Relaxed surfaces of LiBC (I41md)

Miller indices refer to the conventional cell with roughly a = 2.9 Å, c = 9.5 Å. A slab's termination, or an adsorbate's site, needn't be the most stable one. Unless it was free, the lattice is the bulk crystal's, which may come from another functional.

A (110) slab (10 B, 10 C and 10 Li atoms), relaxed in r2SCAN:
30
Lattice="4.1109 0 0 -2.0554 4.8169 0 0 0 23.3095" pbc="T T F"
Li 0.021 0.029 6.378
C 2.315 0.589 7.094
B -0.28 4.129 7.298
Li 1.118 2.241 7.711
B 3.175 1.525 8.019
C -1.186 3.18 8.01
B 1.991 4.017 9.049
C 0.061 0.851 9.079
Li 2.053 0.034 9.17
B 1.034 1.647 10.095
Li -1.016 2.42 10.075
C 0.995 3.279 10.103
Li 0.002 0.023 11.133
C 2.056 0.88 11.151
B -0.004 4.047 11.154
B 3.079 1.639 12.155
Li 1.03 2.431 12.177
C -1.027 3.289 12.159
Li 2.067 0.011 13.234
C -0.033 0.87 13.206
B 2.061 4.056 13.215
Li -1.03 2.442 14.14
C 1.089 3.259 14.231
B 0.963 1.609 14.261
C 1.897 0.772 15.3
B 0.092 3.933 15.29
Li -1.965 4.65 15.598
B 2.803 1.721 16.012
C -0.768 2.998 16.216
Li 1.049 2.438 16.931

A (101) slab (10 B, 10 C and 10 Li atoms), relaxed in r2SCAN with the first 11 atoms held:
30
Lattice="2.9068 0 0 -1.4534 5.0314 0 0 0 27.5066" pbc="T T F"
Li 1.453 3.332 11.432
Li 1.453 0.606 12.128
B 0 2.157 12.596
C 0 3.727 13.07
B 1.453 4.463 13.292
C 0 1.002 13.765
Li 1.453 2.492 14.215
Li 0 4.798 14.911
B 0 1.318 15.379
C 0 2.888 15.852
B 1.453 3.623 16.074
C 1.453 0.374 7.248
B 0 3.909 7.34
B 0 1.131 7.418
C 0 2.67 8.143
Li 1.453 4.192 8.762
Li 1.453 1.435 9.197
B 0 2.973 9.829
C 0 4.576 10.274
B 0 0.284 10.512
C 0 1.841 10.976
C 0 0.164 16.532
Li 1.453 1.627 17.024
Li 0 3.842 17.723
B 0 0.388 18.177
C 0 1.91 18.808
B 1.453 2.69 18.923
C 1.453 4.224 19.142
Li 1.453 0.648 19.872
Li 0 3.344 20.442

A (211) slab (16 B, 16 C and 16 Li atoms), relaxed in r2SCAN with the first 19 atoms held:
48
Lattice="5.2371 0 0 -2.4201 6.0325 0 0 0 24.1498" pbc="T T F"
C -0.85 3.161 10.148
Li 1.793 0.719 10.356
Li 2.798 4.624 10.678
B 0.261 2.206 10.895
C 1.769 2.811 11.114
B 3.686 0.078 11.217
C -0.043 0.683 11.436
Li 0.179 4.274 11.644
Li 3.604 2.146 11.967
B -1.353 5.76 12.183
C 2.576 0.333 12.403
B 2.073 3.633 12.505
C -1.656 4.238 12.725
Li 0.986 1.796 12.933
Li 1.991 5.701 13.255
B -0.546 3.283 13.472
C 0.962 3.888 13.691
B 2.879 1.155 13.794
C 4.388 1.76 14.013
B 0.656 3.217 7.049
Li 0.126 5.843 7.113
Li 3.325 3.897 7.336
C 0.009 1.882 7.375
C 1.369 4.344 7.401
B 3.811 1.758 7.696
B 1.088 0.961 8.156
C 2.586 1.74 8.481
B 1.954 5.104 8.616
C -1.653 5.555 8.71
Li 0.97 3.161 9.097
Li 4.49 1.009 9.483
B -0.555 4.653 9.548
B 2.886 2.584 9.942
C 0.931 5.325 9.886
Li -0.708 5.361 14.278
Li 2.802 3.35 14.487
B 0.184 0.84 14.818
C 1.745 1.365 14.954
B 1.169 4.691 15.144
C 2.639 5.445 15.474
Li -0.092 2.793 15.778
Li 3.562 0.66 16.114
B 2.217 2.251 16.069
C 0.017 4.793 16.131
B -1.49 4.439 16.178
C 3.208 3.036 16.658
Li 1.22 0.386 16.871
Li 1.674 4.288 17.294

A (100) slab (16 B, 16 C and 16 Li atoms), relaxed in r2SCAN:
48
Lattice="2.9068 0 0 0 9.6338 0 0 0 24.2339" pbc="T T F"
C 0 5.576 6.743
Li 0 9.228 6.687
B 1.453 6.383 6.757
Li 1.453 2.542 6.884
C 1.453 7.813 7.239
B 0 4.214 7.265
C 1.453 0.798 8.194
B 0 1.556 8.234
C 0 3.261 8.416
Li 0 7.102 8.434
B 1.453 8.751 8.431
Li 1.453 4.883 8.569
Li 1.453 2.363 9.776
Li 0 0.024 9.863
C 0 5.686 9.919
B 0 4.045 9.969
B 1.453 6.47 9.953
C 1.453 8.099 9.972
C 1.453 0.89 11.326
B 0 1.652 11.337
C 0 3.292 11.383
Li 1.453 4.855 11.413
Li 0 7.244 11.421
B 1.453 8.881 11.382
Li 0 0.038 12.821
Li 1.453 2.427 12.813
B 0 4.064 12.852
C 0 5.707 12.908
B 1.453 6.469 12.897
C 1.453 8.109 12.851
C 1.453 0.869 14.315
B 0 1.653 14.281
C 0 3.282 14.262
B 1.453 8.862 14.265
Li 1.453 4.841 14.371
Li 0 7.18 14.458
Li 0 0.066 15.665
Li 1.453 2.285 15.8
B 0 3.934 15.803
C 1.453 8.078 15.818
C 0 5.615 16.04
B 1.453 6.373 16
C 0 2.996 16.995
B 1.453 9.031 16.969
Li 0 7.359 17.35
C 1.453 0.759 17.491
B 0 1.566 17.477
Li 1.453 4.411 17.547
